Relaxed structures from a DFT study of an O vacancy holding one H in amorphous In-Ga-Zn oxide (In:Ga:Zn = 1:2:1)

They can include metastable forms and reference structures, such as a clean host or a free molecule. Learned potentials proposed many of the starting structures, and made any amorphous part.

A periodic cell (Ga36HIn18O98Zn18, charge +1), relaxed in r2SCAN:
171
Lattice="12.8322 0 0 0 12.8322 0 0 0 12.8322" pbc="T T T"
Zn 2.158 2.347 0.028
Ga 2.226 12.184 0.04
Zn 7.488 1.488 0.061
O 6.684 7.988 0.202
O 11.817 8.966 0.331
O 9.492 7.088 0.414
O 8.746 10.179 0.436
O 4.502 0.155 0.721
O 5.842 10.355 0.696
O 10.607 12.579 0.65
Ga 10.052 2.769 0.811
O 7.708 12.538 0.768
O 12.289 5.772 0.932
O 4.167 8.124 0.865
O 6.299 2.722 0.97
O 1.646 3.847 0.998
O 4.365 5.3 1.025
O 1.459 7.704 1.184
O 2.893 10.768 1.179
O 11.808 2.432 1.255
In 12.466 0.323 1.371
O 1.675 0.768 1.402
Ga 7.362 9.408 1.391
Ga 12.741 4.037 1.518
O 7.322 5.557 1.514
Ga 4.596 11.355 1.607
Ga 9.228 11.751 1.626
In 5.591 6.854 1.934
Zn 5.003 1.607 1.976
Ga 2.291 9.216 1.995
Ga 7.243 3.831 2.106
Ga 11.863 9.437 2.092
Zn 3.204 4.268 2.238
O 8.931 3.005 2.281
Zn 8.869 6.583 2.254
O 10.598 10.693 2.643
O 7.402 8.055 2.726
In 0.347 6.611 2.841
O 3.68 2.555 2.933
O 0.685 9.789 2.868
O 7.63 10.629 2.934
O 8.822 0.218 3.044
O 11.477 7.885 3.035
Zn 2.066 1.502 3.177
O 12.436 4.627 3.294
O 2.152 5.449 3.406
O 4.812 11.11 3.421
O 12.318 0.034 3.452
O 3.235 8.701 3.509
O 5.93 0.8 3.666
Ga 9.145 1.854 3.809
O 6.542 3.763 3.784
O 4.935 6.231 3.807
Ga 7.284 12.293 3.767
H 0.855 2.48 3.947
O 9.636 5.995 3.898
Ga 7.617 9.218 4.208
Ga 11.293 11.425 4.197
Zn 3.104 6.86 4.374
O 10.695 2.579 4.501
Zn 10.818 4.568 4.546
Ga 10.404 7.571 4.501
Ga 4.394 9.564 4.634
O 2.323 0.361 4.73
Ga 11.807 1.164 4.844
In 1.206 4.167 4.844
Zn 0.663 9.283 4.823
In 4.273 12.619 4.821
Ga 5.929 5.166 4.887
O 0.88 7.324 4.935
Ga 6.178 2.223 5.032
O 9.172 8.852 5.022
O 10.393 12.742 5.148
O 8.004 1.905 5.269
O 6.125 9.112 5.281
O 11.892 10.265 5.443
O 7.49 11.699 5.483
O 12.418 4.918 5.995
O 3.857 8.002 5.992
O 4.145 10.833 5.971
O 5.617 3.74 6.068
O 6.658 6.396 6.074
O 5.072 1.095 6.201
O 11.118 7.469 6.175
O 2.717 5.393 6.274
Ga 1.705 0.967 6.386
O 12.686 0.973 6.411
O 2.049 2.793 6.358
Ga 12.756 6.716 6.535
O 9.461 4.412 6.555
O 1.385 9.767 6.641
In 9.178 12.177 6.677
Ga 5.575 7.728 6.774
Zn 8.924 2.632 6.855
Zn 9.756 8.793 6.947
Zn 6.713 10.561 6.878
Zn 8.221 5.793 7.099
Ga 2.816 7.029 7.223
Ga 2.805 10.716 7.211
Ga 2.823 4.001 7.461
Zn 11.15 4.468 7.481
O 2.43 12.505 7.49
In 12.502 10.385 7.601
O 8.662 10.381 7.657
O 9.309 1.06 7.877
Ga 5.912 3.632 7.883
O 1.153 7.088 7.948
Ga 5.252 0.624 7.992
O 10.993 11.8 7.998
O 8.732 7.422 8.068
O 6.251 8.938 8.072
O 4.386 6.859 8.222
O 6.112 11.858 8.245
O 6.557 1.949 8.318
In 11.67 0.866 8.405
O 4.231 3.64 8.544
O 7.07 4.877 8.483
O 11.691 5.989 8.544
O 11.128 9.09 8.543
O 11.6 2.981 8.594
O 3.377 10.036 8.84
O 0.897 1.383 8.953
O 1.796 4.316 9.075
Zn 5.239 10.46 9.248
Ga 7.554 8.275 9.276
O 4.103 0.709 9.424
Ga 0.474 3.042 9.447
In 9.843 10.609 9.432
In 10.373 7.284 9.51
O 0.577 11.284 9.479
In 7.986 1.143 9.62
In 2.163 12.724 9.66
O 8.866 3.028 9.786
In 0.45 5.92 9.874
Ga 4.776 6.951 9.995
Ga 7.925 4.564 10.062
Zn 3.483 3.982 10.295
O 6.551 7.202 10.365
O 8.985 8.862 10.422
O 11.261 1.026 10.536
Ga 2.651 9.685 10.537
O 9.147 5.877 10.559
O 8.797 12.216 10.558
In 10.693 3.087 10.759
O 12.632 3.978 10.874
O 6.107 10.079 10.917
O 3.931 8.373 11.02
O 4.131 5.63 11.068
O 6.57 0.728 11.242
O 0.985 9.26 11.25
Ga 12.777 10.825 11.189
O 10.94 10.894 11.221
O 11.672 7.022 11.264
O 3.022 11.335 11.263
In 4.508 0.956 11.459
O 1.444 6.622 11.514
O 6.959 4.582 11.622
O 2.332 0.87 11.657
Ga 10.283 12.806 11.676
O 3.952 2.947 11.862
In 7.204 11.501 11.909
In 7.762 6.455 12.132
O 9.342 1.744 12.278
Ga 5.244 8.988 12.286
Zn 10.05 9.119 12.295
Ga 0.303 7.859 12.367
Zn 5.322 4.169 12.513
O 10.215 4.25 12.539
Ga 10.861 5.974 12.615
In 3.086 6.57 12.719
O 0.413 11.801 12.679

A periodic cell (Ga36HIn18O98Zn18, charge +1), relaxed in HSE06:
171
Lattice="12.8322 0 0 0 12.8322 0 0 0 12.8322" pbc="T T T"
Zn 2.171 2.334 0.039
Ga 2.214 12.18 0.031
Zn 7.492 1.477 0.057
O 6.712 7.998 0.191
O 11.812 8.971 0.343
O 9.491 7.061 0.422
O 8.75 10.176 0.454
O 10.614 12.571 0.644
O 4.51 0.145 0.716
O 5.835 10.344 0.707
Ga 10.056 2.777 0.808
O 4.205 8.085 0.831
O 7.716 12.524 0.756
O 6.312 2.717 0.974
O 1.633 3.826 1.006
O 4.348 5.298 1.009
O 12.29 5.759 0.952
O 1.45 7.732 1.194
O 2.883 10.762 1.17
O 11.801 2.429 1.27
In 12.46 0.323 1.374
O 1.66 0.752 1.398
Ga 7.357 9.413 1.394
Ga 12.741 4.026 1.536
O 7.306 5.546 1.526
Ga 4.585 11.345 1.601
Ga 9.234 11.75 1.616
In 5.589 6.836 1.918
Zn 5.021 1.592 1.978
Ga 2.242 9.25 2.022
Ga 7.242 3.824 2.116
Ga 11.85 9.435 2.101
Zn 3.192 4.27 2.23
O 8.93 2.999 2.275
Zn 8.847 6.578 2.258
O 10.595 10.697 2.648
O 7.386 8.052 2.718
In 0.348 6.604 2.838
O 3.68 2.549 2.898
O 0.657 9.828 2.884
O 8.823 0.212 3.036
O 7.614 10.619 2.953
O 11.494 7.887 3.051
Zn 2.081 1.493 3.167
O 12.445 4.629 3.304
O 2.144 5.447 3.413
O 4.781 11.118 3.418
O 12.308 0.041 3.451
O 3.241 8.708 3.485
O 5.939 0.784 3.679
Ga 9.15 1.848 3.796
O 6.539 3.751 3.788
O 4.944 6.213 3.789
Ga 7.3 12.286 3.781
O 9.652 5.995 3.89
H 0.859 2.494 3.961
Ga 7.607 9.196 4.204
Ga 11.29 11.432 4.196
Zn 3.118 6.867 4.347
O 10.694 2.571 4.496
Zn 10.826 4.563 4.547
Ga 10.408 7.563 4.504
Ga 4.385 9.572 4.623
O 2.342 0.373 4.731
Ga 11.804 1.162 4.849
In 1.212 4.169 4.848
Zn 0.634 9.295 4.839
In 4.278 12.613 4.831
Ga 5.924 5.154 4.885
O 0.888 7.34 4.912
Ga 6.188 2.209 5.036
O 9.154 8.817 5.023
O 10.391 12.745 5.15
O 8.014 1.909 5.254
O 6.113 9.118 5.275
O 11.867 10.28 5.456
O 7.511 11.716 5.498
O 12.438 4.931 5.996
O 3.856 7.989 5.976
O 4.106 10.829 5.956
O 5.64 3.725 6.07
O 6.644 6.387 6.073
O 5.083 1.081 6.205
O 11.141 7.472 6.169
O 2.722 5.379 6.276
Ga 1.703 0.967 6.376
O 12.685 0.973 6.412
O 2.036 2.792 6.367
Ga 12.786 6.729 6.503
O 9.481 4.416 6.567
O 1.358 9.797 6.652
In 9.194 12.187 6.685
Zn 8.947 2.631 6.828
Ga 5.572 7.734 6.762
Zn 9.767 8.788 6.945
Zn 6.74 10.562 6.883
Zn 8.213 5.784 7.1
Ga 2.824 7.016 7.21
Ga 2.79 10.727 7.216
Ga 2.81 3.996 7.468
Zn 11.171 4.495 7.49
O 2.425 12.517 7.492
In 12.489 10.396 7.615
O 8.686 10.394 7.654
O 9.298 1.064 7.878
Ga 5.911 3.614 7.886
O 1.161 7.076 7.925
Ga 5.251 0.609 8
O 10.997 11.816 8.014
O 8.751 7.411 8.068
O 6.272 8.929 8.06
O 4.388 6.883 8.214
O 6.088 11.838 8.232
O 6.542 1.935 8.345
In 11.676 0.871 8.416
O 4.228 3.646 8.533
O 7.08 4.846 8.483
O 11.125 9.1 8.547
O 11.601 2.979 8.586
O 11.694 5.989 8.594
O 3.366 10.038 8.835
O 0.881 1.376 8.984
O 1.789 4.311 9.078
Zn 5.238 10.438 9.244
Ga 7.57 8.256 9.261
O 4.102 0.691 9.432
Ga 0.467 3.044 9.438
In 9.842 10.613 9.43
In 10.381 7.291 9.521
O 0.578 11.29 9.477
In 7.992 1.154 9.624
In 2.162 12.728 9.662
O 8.862 3.028 9.828
In 0.449 5.909 9.899
Ga 4.774 6.97 9.986
Ga 7.925 4.569 10.071
Zn 3.502 3.992 10.289
O 6.545 7.22 10.357
O 8.989 8.867 10.407
O 11.244 1.036 10.534
Ga 2.644 9.689 10.531
O 9.131 5.897 10.552
O 8.794 12.223 10.557
In 10.7 3.086 10.758
O 12.628 3.974 10.863
O 6.097 10.104 10.931
O 4.113 5.654 11.045
O 3.938 8.393 11.007
O 6.568 0.725 11.239
O 0.976 9.265 11.242
Ga 12.777 10.836 11.181
O 10.94 10.902 11.209
O 11.67 7.026 11.284
O 2.992 11.336 11.255
In 4.509 0.955 11.456
O 1.437 6.63 11.528
O 6.949 4.617 11.62
O 2.349 0.866 11.661
Ga 10.277 12.812 11.675
O 3.967 2.941 11.849
In 7.2 11.511 11.903
In 7.77 6.47 12.123
O 9.348 1.74 12.294
Ga 5.263 8.981 12.28
Zn 10.054 9.138 12.294
Ga 0.303 7.878 12.372
Zn 5.329 4.157 12.527
O 10.238 4.246 12.528
Ga 10.872 5.973 12.631
In 3.096 6.582 12.7
O 0.403 11.813 12.668

A periodic cell (Ga36In18O99Zn18), relaxed in r2SCAN:
171
Lattice="12.8322 0 0 0 12.8322 0 0 0 12.8322" pbc="T T T"
Ga 2.234 12.155 0.021
Zn 7.527 1.444 0.063
Zn 2.185 2.318 0.068
O 6.74 7.945 0.199
O 9.526 7.051 0.442
O 11.831 8.972 0.366
O 8.773 10.129 0.461
O 10.637 12.541 0.631
O 4.547 0.119 0.724
O 5.847 10.302 0.675
O 7.73 12.479 0.721
O 4.229 8.028 0.842
Ga 10.074 2.75 0.871
O 12.356 5.742 0.94
O 6.377 2.682 1.009
O 1.669 3.824 1.034
O 4.377 5.231 1.054
O 1.473 7.714 1.203
O 2.908 10.728 1.158
O 11.847 2.421 1.253
In 12.495 0.322 1.351
O 1.723 0.699 1.378
Ga 7.373 9.362 1.394
O 7.367 5.472 1.541
Ga 12.785 4 1.645
Ga 4.612 11.311 1.596
Ga 9.252 11.719 1.599
In 5.625 6.772 1.938
Zn 5.058 1.573 1.986
Ga 2.254 9.234 2.026
Ga 11.831 9.469 2.127
Ga 7.364 3.741 2.181
Zn 3.207 4.226 2.296
Zn 8.884 6.553 2.269
O 9.021 2.902 2.382
O 7.401 7.991 2.729
O 10.571 10.71 2.686
O 3.732 2.513 2.939
In 0.341 6.64 2.853
O 0.666 9.812 2.886
O 7.577 10.55 2.943
O 8.753 0.156 2.978
O 11.457 7.904 3.053
Zn 2.163 1.391 3.166
O 12.371 4.733 3.33
O 12.249 0.054 3.403
O 2.146 5.453 3.416
O 4.818 11.08 3.417
O 3.249 8.686 3.489
O 5.936 0.762 3.682
Ga 7.253 12.22 3.748
O 6.567 3.724 3.817
O 4.942 6.186 3.818
O 0.726 2.442 3.925
O 9.61 6.004 3.939
Ga 9.317 1.577 3.999
Ga 7.595 9.151 4.212
Ga 11.234 11.556 4.23
Zn 3.116 6.855 4.36
Zn 10.767 4.546 4.539
Ga 10.399 7.57 4.524
O 10.716 2.595 4.641
Ga 4.392 9.542 4.631
O 2.36 0.254 4.749
Ga 12.186 1.45 4.662
Zn 0.597 9.325 4.836
In 1.204 4.206 4.9
Ga 5.936 5.125 4.904
O 0.88 7.365 4.941
In 4.316 12.583 4.85
Ga 6.22 2.186 5.047
O 9.143 8.823 5.049
O 10.264 0.042 5.086
O 8.023 1.836 5.321
O 6.107 9.062 5.285
O 11.841 10.352 5.445
O 7.449 11.67 5.481
O 12.431 4.96 6.045
O 3.845 7.964 5.989
O 4.156 10.788 5.988
O 5.629 3.702 6.086
O 6.652 6.37 6.086
O 5.098 1.069 6.222
O 11.137 7.519 6.191
O 12.69 0.856 6.349
O 2.715 5.353 6.306
Ga 1.712 0.928 6.374
O 2.054 2.751 6.41
Ga 12.769 6.75 6.544
O 9.465 4.441 6.582
O 1.354 9.79 6.631
In 9.158 12.193 6.654
Zn 8.992 2.64 6.825
Ga 5.568 7.705 6.777
Zn 6.71 10.541 6.891
Zn 9.741 8.797 6.967
Zn 8.212 5.797 7.125
Ga 2.82 6.995 7.233
Ga 2.796 10.701 7.213
Ga 2.818 3.959 7.502
Zn 11.159 4.501 7.497
O 2.467 12.493 7.507
In 12.478 10.417 7.591
O 8.654 10.395 7.654
O 9.311 1.067 7.879
Ga 5.917 3.602 7.898
Ga 5.245 0.599 8.014
O 1.164 7.091 7.965
O 10.968 11.811 7.992
O 8.726 7.424 8.094
O 6.253 8.913 8.075
O 4.392 6.839 8.228
In 11.655 0.89 8.325
O 6.09 11.826 8.265
O 6.54 1.924 8.362
O 7.064 4.859 8.493
O 11.601 2.99 8.578
O 4.242 3.64 8.576
O 11.693 6.007 8.586
O 11.125 9.099 8.552
O 3.366 9.99 8.83
O 0.874 1.367 8.954
O 1.798 4.292 9.117
Zn 5.225 10.408 9.245
Ga 7.54 8.261 9.313
O 4.096 0.712 9.44
In 9.837 10.609 9.427
Ga 0.457 3.026 9.455
In 10.372 7.29 9.539
O 0.589 11.261 9.47
In 8.003 1.133 9.619
In 2.155 12.725 9.661
O 8.87 3.015 9.814
In 0.453 5.906 9.904
Ga 4.771 6.917 10.006
Ga 7.922 4.547 10.066
Zn 3.508 3.946 10.335
O 6.546 7.164 10.384
O 8.987 8.855 10.437
O 11.248 1.012 10.498
Ga 2.654 9.662 10.537
O 9.146 5.858 10.56
O 8.805 12.202 10.555
In 10.686 3.062 10.802
O 12.613 3.965 10.882
O 6.148 10.011 10.89
O 3.946 8.363 11.007
O 4.117 5.61 11.082
O 6.585 0.702 11.242
Ga 12.778 10.805 11.171
O 10.946 10.871 11.213
O 3.035 11.319 11.25
O 11.672 7.02 11.303
O 0.989 9.242 11.255
In 4.523 0.926 11.47
O 1.451 6.613 11.541
O 6.957 4.551 11.627
O 2.345 0.862 11.653
Ga 10.303 12.793 11.664
O 3.986 2.914 11.904
In 7.206 11.459 11.878
In 7.803 6.392 12.165
O 9.383 1.731 12.306
Ga 5.279 8.912 12.276
Zn 10.073 9.084 12.307
Ga 0.313 7.854 12.397
Zn 5.374 4.095 12.591
O 10.201 4.238 12.582
Ga 10.91 5.937 12.665
O 0.422 11.788 12.651
In 3.086 6.501 12.757

A periodic cell (Ga36HIn18O98Zn18, net moment 1 μB), relaxed in r2SCAN:
171
Lattice="12.8322 0 0 0 12.8322 0 0 0 12.8322" pbc="T T T"
Zn 7.536 1.467 0.044
Ga 2.246 12.175 0.019
O 6.77 7.965 0.133
O 11.853 9.067 0.317
O 9.495 7.087 0.39
O 8.746 10.145 0.41
O 5.842 10.305 0.631
O 10.604 12.482 0.64
O 4.518 0.13 0.676
O 7.696 12.503 0.723
O 1.685 3.987 0.8
O 12.42 6.268 0.761
O 4.279 7.995 0.771
Ga 10.116 2.772 0.921
O 6.38 2.699 1.001
O 4.379 5.207 1.083
O 11.863 2.279 1.194
O 2.907 10.758 1.188
O 1.583 7.729 1.274
Ga 7.363 9.35 1.349
In 12.477 0.208 1.368
O 1.707 0.708 1.371
O 7.342 5.483 1.515
Ga 4.629 11.326 1.562
Ga 9.197 11.7 1.609
Ga 0.193 3.593 1.845
Zn 5.053 1.577 1.943
In 5.604 6.779 1.941
Ga 2.238 9.279 2.069
Ga 11.828 9.438 2.099
Ga 7.349 3.763 2.181
Zn 3.174 4.207 2.247
Zn 8.863 6.557 2.217
O 9.018 2.932 2.404
O 7.363 8.004 2.71
O 10.54 10.66 2.663
In 0.311 6.551 2.773
O 3.701 2.494 2.931
H 1.021 2.753 2.908
O 0.637 9.854 2.901
O 7.618 10.566 2.886
O 8.758 0.144 3.001
O 12.199 4.699 3.061
O 11.483 7.899 3.066
Zn 2.124 1.38 3.16
O 4.926 11.139 3.377
O 2.074 5.288 3.487
O 3.287 8.706 3.476
O 12.346 12.769 3.45
O 5.957 0.816 3.62
Ga 7.197 12.224 3.72
O 6.529 3.756 3.806
O 4.855 6.203 3.821
Ga 9.314 1.615 3.947
O 9.587 5.972 3.88
Ga 7.595 9.187 4.182
Ga 11.209 11.459 4.192
Zn 10.765 4.494 4.445
Zn 3.017 6.858 4.363
O 10.841 2.519 4.502
Ga 10.376 7.527 4.484
Ga 4.398 9.613 4.607
In 4.079 12.738 4.636
O 1.094 1.788 4.831
Zn 0.529 9.287 4.838
Ga 12.095 1.184 4.86
Ga 5.853 5.134 4.899
O 0.917 7.349 4.887
Ga 6.209 2.187 5.005
In 1.319 4.012 5.007
O 9.126 8.783 5.019
O 10.34 0.024 5.073
O 8.035 1.876 5.286
O 6.109 9.136 5.279
O 7.52 11.654 5.432
O 11.762 10.299 5.474
O 3.992 10.944 5.823
O 12.466 4.896 5.916
O 3.848 8.094 5.998
O 5.03 1.043 6.104
O 5.572 3.688 6.068
O 6.607 6.371 6.072
O 11.136 7.443 6.138
O 2.769 5.483 6.308
O 9.501 4.415 6.481
Ga 12.78 6.698 6.484
O 12.476 0.74 6.628
O 1.306 9.843 6.614
In 9.192 12.168 6.634
O 2.073 2.958 6.745
Zn 8.936 2.655 6.838
Ga 5.553 7.732 6.756
Ga 1.405 1.253 6.86
Zn 9.765 8.793 6.918
Zn 6.731 10.555 6.853
Zn 8.236 5.79 7.026
Ga 2.74 10.801 7.145
Ga 2.793 7.16 7.216
Zn 11.184 4.466 7.417
O 2.411 12.615 7.371
O 8.632 10.373 7.628
In 12.445 10.449 7.615
Ga 2.91 4.255 7.653
Ga 5.166 0.571 7.898
O 9.26 1.061 7.863
Ga 5.919 3.59 7.871
O 1.129 7.137 7.912
O 8.717 7.405 8.03
O 6.233 8.923 8.055
O 10.889 11.783 8.057
O 4.342 6.883 8.227
O 6.029 11.816 8.186
O 6.484 1.88 8.275
O 7.191 4.755 8.392
In 11.481 0.884 8.486
O 11.721 5.972 8.498
O 11.1 9.078 8.505
O 11.597 2.999 8.576
O 4.327 3.823 8.683
O 3.3 10.132 8.794
O 0.937 1.438 8.877
O 1.819 4.396 9.229
Zn 5.197 10.403 9.218
Ga 7.531 8.249 9.254
O 4.062 0.708 9.375
Ga 0.455 3.095 9.427
In 9.787 10.561 9.434
In 10.361 7.246 9.458
O 0.547 11.302 9.492
In 7.921 1.105 9.582
In 2.144 12.701 9.649
O 8.868 2.945 9.847
In 0.407 5.972 9.93
Ga 7.938 4.506 10.029
Ga 4.748 6.931 10.002
O 6.551 7.124 10.309
Zn 3.491 4.004 10.425
O 8.965 8.807 10.4
O 9.175 5.796 10.522
Ga 2.624 9.681 10.526
O 11.284 1.036 10.586
O 8.799 12.221 10.55
O 6.165 10.03 10.843
In 10.669 3.094 10.869
O 12.587 3.979 10.87
O 3.976 8.434 10.917
O 6.567 0.712 11.226
O 4.162 5.652 11.151
O 11.634 7.036 11.187
Ga 12.757 10.749 11.212
O 10.925 10.873 11.194
O 0.988 9.224 11.268
O 3.04 11.336 11.253
In 4.506 0.916 11.415
O 1.493 6.676 11.501
O 2.321 0.879 11.619
O 6.968 4.543 11.586
Ga 10.284 12.783 11.685
O 4.017 2.902 11.91
In 7.201 11.46 11.878
In 7.796 6.407 12.087
Ga 5.289 8.911 12.226
Zn 10.07 9.084 12.295
O 9.403 1.764 12.356
Ga 0.281 7.752 12.505
Zn 5.396 4.119 12.589
Ga 10.912 5.997 12.636
O 10.276 4.275 12.666
O 0.434 11.78 12.651
Zn 2.185 2.369 12.816
In 3.048 6.469 12.804

A periodic cell (Ga36HIn18O98Zn18, net moment 1 μB), relaxed in HSE06:
171
Lattice="12.8322 0 0 0 12.8322 0 0 0 12.8322" pbc="T T T"
Zn 2.18 2.345 0.004
Ga 2.229 12.166 0.01
Zn 7.545 1.468 0.053
O 6.776 7.988 0.119
O 11.847 9.083 0.318
O 9.474 7.071 0.397
O 8.743 10.145 0.423
O 10.609 12.464 0.622
O 4.531 0.136 0.681
O 12.416 6.317 0.747
O 5.84 10.317 0.65
O 7.709 12.5 0.718
O 1.637 3.935 0.83
O 4.304 8.004 0.773
Ga 10.12 2.783 0.931
O 6.39 2.702 1.014
O 4.341 5.234 1.062
O 11.847 2.248 1.227
O 2.901 10.766 1.18
O 1.591 7.748 1.261
In 12.463 0.19 1.372
O 1.681 0.692 1.374
Ga 7.351 9.362 1.352
O 7.305 5.478 1.546
Ga 4.618 11.335 1.566
Ga 9.205 11.698 1.599
Ga 0.169 3.559 1.885
In 5.589 6.768 1.944
Zn 5.06 1.578 1.962
Ga 2.227 9.293 2.07
Ga 11.825 9.44 2.1
Ga 7.345 3.76 2.203
Zn 3.141 4.215 2.224
Zn 8.828 6.553 2.22
O 9.018 2.937 2.409
In 0.301 6.545 2.745
O 7.334 8.013 2.7
O 10.547 10.67 2.662
O 3.68 2.498 2.901
O 0.631 9.874 2.891
O 7.613 10.568 2.905
O 8.781 0.147 2.994
H 0.955 2.776 3.023
O 12.12 4.737 2.969
Zn 2.127 1.374 3.15
O 11.492 7.907 3.07
O 4.894 11.136 3.378
O 2.04 5.269 3.497
O 3.291 8.712 3.46
O 12.342 12.767 3.453
O 5.975 0.804 3.638
Ga 7.236 12.232 3.732
O 6.521 3.74 3.822
O 4.849 6.175 3.812
Ga 9.337 1.612 3.948
O 9.581 5.981 3.876
Ga 7.589 9.175 4.176
Ga 11.203 11.465 4.195
Zn 3.014 6.862 4.326
Zn 10.776 4.495 4.412
O 10.868 2.51 4.489
Ga 10.378 7.523 4.475
Ga 4.393 9.613 4.599
In 4.115 12.721 4.663
O 0.934 7.372 4.824
Zn 0.525 9.315 4.827
Ga 12.12 1.182 4.86
O 1.134 1.754 4.856
Ga 5.841 5.119 4.907
Ga 6.23 2.175 5.022
In 1.368 3.99 5.037
O 9.117 8.764 5.012
O 10.34 0.026 5.079
O 8.059 1.884 5.281
O 6.105 9.14 5.272
O 7.537 11.681 5.447
O 11.745 10.304 5.476
O 3.971 10.928 5.821
O 12.5 4.903 5.876
O 3.852 8.07 5.977
O 5.048 1.037 6.121
O 5.598 3.673 6.084
O 6.595 6.359 6.073
O 11.163 7.43 6.116
O 2.794 5.441 6.313
Ga 12.828 6.713 6.394
O 9.526 4.415 6.492
O 12.477 0.738 6.628
O 1.286 9.883 6.605
In 9.206 12.177 6.642
Ga 5.553 7.734 6.743
Zn 8.964 2.655 6.831
O 2.04 2.947 6.787
Zn 6.75 10.557 6.85
Ga 1.408 1.226 6.865
Zn 9.784 8.789 6.904
Zn 8.232 5.77 7.023
Ga 2.806 7.132 7.194
Ga 2.735 10.798 7.155
Zn 11.225 4.496 7.402
O 2.427 12.611 7.391
O 8.652 10.383 7.617
In 12.438 10.449 7.619
Ga 2.898 4.238 7.68
O 1.13 7.127 7.834
Ga 5.173 0.561 7.918
O 9.258 1.062 7.874
Ga 5.921 3.577 7.887
O 8.744 7.39 8.015
O 6.253 8.914 8.04
O 10.897 11.789 8.064
O 4.344 6.902 8.221
O 6.007 11.795 8.171
O 6.481 1.87 8.31
O 7.203 4.73 8.403
In 11.48 0.889 8.479
O 11.614 2.992 8.541
O 11.096 9.083 8.496
O 11.722 5.948 8.563
O 4.326 3.817 8.687
O 3.296 10.104 8.789
O 0.929 1.41 8.892
O 1.81 4.384 9.246
Ga 7.556 8.226 9.217
Zn 5.197 10.387 9.213
O 4.071 0.685 9.398
Ga 0.453 3.075 9.405
In 9.786 10.563 9.421
In 10.375 7.251 9.457
O 0.56 11.29 9.484
In 7.935 1.123 9.6
In 2.15 12.697 9.662
O 8.872 2.953 9.889
Ga 7.944 4.516 10.047
In 0.372 5.916 9.991
Ga 4.75 6.958 9.991
O 6.548 7.154 10.291
Zn 3.508 4.023 10.435
O 8.963 8.818 10.37
O 9.153 5.83 10.52
Ga 2.611 9.676 10.516
O 11.261 1.034 10.57
O 8.792 12.224 10.55
In 10.675 3.075 10.888
O 12.587 3.933 10.864
O 3.971 8.441 10.932
O 6.127 10.079 10.872
O 4.154 5.684 11.13
O 6.57 0.724 11.232
O 11.619 7.036 11.195
Ga 12.758 10.752 11.198
O 10.925 10.873 11.17
O 3.004 11.326 11.243
O 0.977 9.222 11.26
In 4.512 0.934 11.427
O 1.483 6.675 11.502
O 2.342 0.868 11.629
O 6.958 4.589 11.592
Ga 10.283 12.774 11.676
O 4.022 2.909 11.915
In 7.193 11.483 11.88
In 7.788 6.448 12.063
Ga 5.295 8.937 12.231
Zn 10.072 9.112 12.29
O 9.415 1.768 12.373
Ga 0.276 7.77 12.499
Zn 5.401 4.122 12.613
O 0.42 11.79 12.634
O 10.312 4.271 12.665
Ga 10.903 6.009 12.653
In 3.07 6.534 12.768
